Crystal record: Mg3DyY2ZnSi2 (Amm2)

Mg3DyY2ZnSi2 was derived from Mg3Y3CuSi2 (P-62m; itself a constructed crystal) by replacing Cu by Zn, then replacing 33.3% of the Y by Dy in an ordered pattern.

How was it computed?
VASP relaxed the cell in PBEsol, with PBE PAW potentials (Mg, Si, Zn, Y_sv, Dy), a 500 eV cutoff, Gaussian smearing of 0.1 eV. A copy was also relaxed with the machine-learned potential PET-OMat-S.

Computing times, on virtual CPUs of a shared AMD EPYC server
Method | k-points | One run
PBEsol (VASP) | 5×5×8 | 7.2 min on 16 CPUs
PET-OMat-S | n/a | under 1 s on 1 CPU
One run is the wall time to compute the 9-atom cell from scratch, at fixed geometry with those k-points, plus any analysis of its bands, orbitals and charges, which differs between methods.

PBEsol: Without U the 4f levels lie too near the Fermi level. The spins were started parallel, and another order may lie lower.

Where are the atoms?
The crystal is orthorhombic (Amm2). Its primitive cell in JSON:
{"lattice_angstrom": [[7.1186, 0.0, 0.0], [-3.5593, 6.1657, 0.0], [0.0, 0.0, 4.3217]], "species": ["Mg", "Mg", "Mg", "Si", "Si", "Zn", "Dy", "Y", "Y"], "fractional": [[0.7549, 0.0, 0.5], [0.2442, 0.2446, 0.5], [0.9996, 0.7554, 0.5], [0.3326, 0.6655, 0.5], [0.6671, 0.3345, 0.5], [0.9983, 0.0, 0.0], [0.4233, 0.0, 0.0], [0.5785, 0.5771, 0.0], [0.0014, 0.4229, 0.0]]}

What is known of its stability?
At 0 K, PET-OMat-S finds no imaginary vibration in a supercell of 18 atoms.

What does the calculation predict?
Method | Formation energy (eV/atom) | Spin moment per atom (μB) | Volume per atom (Å³) | Bulk modulus (GPa)
PBEsol | −0.545 | 0.50 | 21.08 | n/a
PET-OMat-S | −0.537 | n/a | 21.65 | 68

It has no band gap in PBEsol, and the states at the Fermi level are mainly Dy f.